Relaxed structures: P-6m2 ZrTe(10-11) on P63mc ZnO(11-20)

3 cells of ZrTe(10-11) on 2 of ZnO(11-20), with [01-1-1] along [1-101]; the film is strained by +2.5% and −1.4% in the plane and +0.2% along its normal. The learned potential PET-MAD placed the film on the substrate, for up to three pairs of terminations. DFT then relaxed up to 6 Å on each side of the interface, with the rest of the substrate held and the rest of the film rigid, and the same atoms of each slab alone.

The interface (56 O, 15 Te, 56 Zn and 15 Zr atoms), relaxed in r2SCAN+rVV10:
142
Lattice="5.2019 5.5981 0 -5.2019 5.5981 0 0 0 48" pbc="T T F"
O 0.642 4.628 7.069
O -1.96 6.578 7.066
O 3.242 6.578 7.066
O 0.642 10.227 7.069
Zn -0.137 0.711 7.312
Zn -2.737 4.895 7.314
Zn 2.465 4.895 7.314
Zn -0.137 6.309 7.312
Zn 0 3.692 8.635
Zn -2.601 7.509 8.637
Zn 2.601 7.509 8.637
Zn 0 9.29 8.635
O 0.631 1.843 8.688
O -1.97 3.761 8.687
O 3.232 3.761 8.687
O 0.631 7.442 8.688
Zn -0.009 0.916 10.318
Zn -2.609 4.683 10.319
O 0.618 4.651 10.285
Zn 2.592 4.683 10.319
O -1.984 6.548 10.284
Zn -0.009 6.514 10.318
O 3.218 6.548 10.284
O 0.618 10.249 10.285
O 0.627 1.866 11.907
O -1.973 3.732 11.907
Zn 0.002 3.732 11.907
O 3.228 3.732 11.907
Zn -2.599 7.464 11.907
O 0.627 7.464 11.907
Zn 2.603 7.464 11.907
Zn 0.002 9.33 11.907
Zn 0.002 0.933 13.523
Zn -2.599 4.665 13.523
O 0.627 4.665 13.523
Zn 2.603 4.665 13.523
O -1.974 6.531 13.523
Zn 0.002 6.531 13.523
O 3.228 6.531 13.523
O 0.627 10.263 13.523
O 0.627 1.866 15.139
O -1.973 3.732 15.139
Zn 0.002 3.732 15.139
O 3.228 3.732 15.139
Zn -2.599 7.464 15.139
O 0.627 7.464 15.139
Zn 2.603 7.464 15.139
Zn 0.002 9.33 15.139
Zn 0.002 0.933 16.755
Zn -2.599 4.665 16.755
O 0.627 4.665 16.755
Zn 2.603 4.665 16.755
O -1.974 6.531 16.755
Zn 0.002 6.531 16.755
O 3.228 6.531 16.755
O 0.627 10.263 16.755
O 0.627 1.866 18.371
O -1.973 3.732 18.371
Zn 0.002 3.732 18.371
O 3.228 3.732 18.371
Zn -2.599 7.464 18.371
O 0.627 7.464 18.371
Zn 2.603 7.464 18.371
Zn 0.002 9.33 18.371
Zn 0.002 0.933 19.987
Zn -2.599 4.665 19.987
O 0.627 4.665 19.987
Zn 2.603 4.665 19.987
O -1.974 6.531 19.987
Zn 0.002 6.531 19.987
O 3.228 6.531 19.987
O 0.627 10.263 19.987
O 0.627 1.866 21.603
O -1.973 3.732 21.603
Zn 0.002 3.732 21.603
O 3.228 3.732 21.603
Zn -2.599 7.464 21.603
O 0.627 7.464 21.603
Zn 2.603 7.464 21.603
Zn 0.002 9.33 21.603
Zn 2.585 4.76 23.122
Zn -2.603 4.685 23.178
O 0.618 4.693 23.186
Zn -0.01 6.556 23.241
O 0.638 10.329 23.151
Zn 0.003 0.988 23.269
O -1.992 6.553 23.266
O 3.227 6.607 23.27
O 3.23 3.743 24.66
Zn -0.013 9.341 24.707
Zn -0.001 3.733 24.778
O -1.959 3.764 24.823
O 0.609 7.497 24.848
Zn -2.596 7.517 24.887
O 0.622 1.883 24.956
Zn 2.584 7.504 24.953
Zn 2.54 4.756 26.145
Zn -2.558 4.964 26.176
O 0.767 10.304 26.194
O 0.554 4.847 26.285
Zn -0.055 0.906 26.543
O 3.21 6.553 26.523
O -1.991 6.71 26.624
Zn 0.008 6.724 26.561
O 3.364 3.895 27.688
Zn 0.106 9.537 27.85
Zn 0.405 4.107 28.049
O 0.584 7.661 28.16
Zn -2.62 7.821 28.307
O 0.055 0.326 28.494
Zn 3.016 5.715 28.614
O -3.272 4.043 29.496
Zr 1.433 7.728 29.927
Zr -3.867 5.879 30.026
Zr 1.452 3.93 30.465
Te -0.821 5.856 30.738
Te -0.876 2.165 30.842
Te -0.947 9.532 30.902
Zr -1.387 4.026 32.967
Zr 3.741 5.851 32.959
Zr -1.465 7.69 32.968
Te -3.723 5.851 33.234
Te 1.491 7.727 33.246
Te 1.51 3.99 33.353
Zr 0.752 2.124 35.429
Zr 0.752 5.856 35.429
Zr 0.752 9.588 35.429
Te -1.495 3.991 35.837
Te 3.707 5.857 35.837
Te -1.495 7.723 35.837
Zr 2.979 3.991 38.016
Zr -2.223 5.857 38.016
Zr 2.979 7.723 38.016
Te 0.711 2.126 38.32
Te 0.711 5.858 38.32
Te 0.711 9.59 38.32
Zr -0.3 3.991 40.251
Zr 4.902 5.858 40.251
Zr -0.3 7.724 40.251
Te 2.8 3.994 40.988
Te -2.401 5.86 40.988
Te 2.8 7.726 40.988

The strained slab of P-6m2 ZrTe(10-11) alone (15 Te and 15 Zr atoms), relaxed in r2SCAN+rVV10:
30
Lattice="5.2019 5.5981 0 -5.2019 5.5981 0 0 0 24" pbc="T T F"
Te -0.296 2.153 6.745
Te -0.296 5.885 6.745
Te -0.296 9.617 6.745
Zr 1.996 4.019 6.954
Zr -3.206 5.885 6.954
Zr 1.996 7.751 6.954
Zr -1.296 4.019 8.982
Zr 3.906 5.885 8.982
Zr -1.296 7.751 8.982
Te 1.615 4.019 9.657
Te -3.587 5.885 9.657
Te 1.615 7.751 9.657
Zr 0.834 2.153 11.676
Zr 0.834 5.885 11.676
Zr 0.834 9.617 11.676
Te -1.413 4.021 12.084
Te 3.788 5.887 12.084
Te -1.413 7.753 12.084
Zr 3.061 4.021 14.263
Zr -2.141 5.887 14.263
Zr 3.061 7.753 14.263
Te 0.793 2.155 14.566
Te 0.793 5.887 14.566
Te 0.793 9.62 14.566
Zr -0.218 0.289 16.497
Zr -0.218 4.021 16.497
Zr -0.218 7.753 16.497
Te 2.882 4.023 17.235
Te -2.32 5.889 17.235
Te 2.882 7.755 17.235
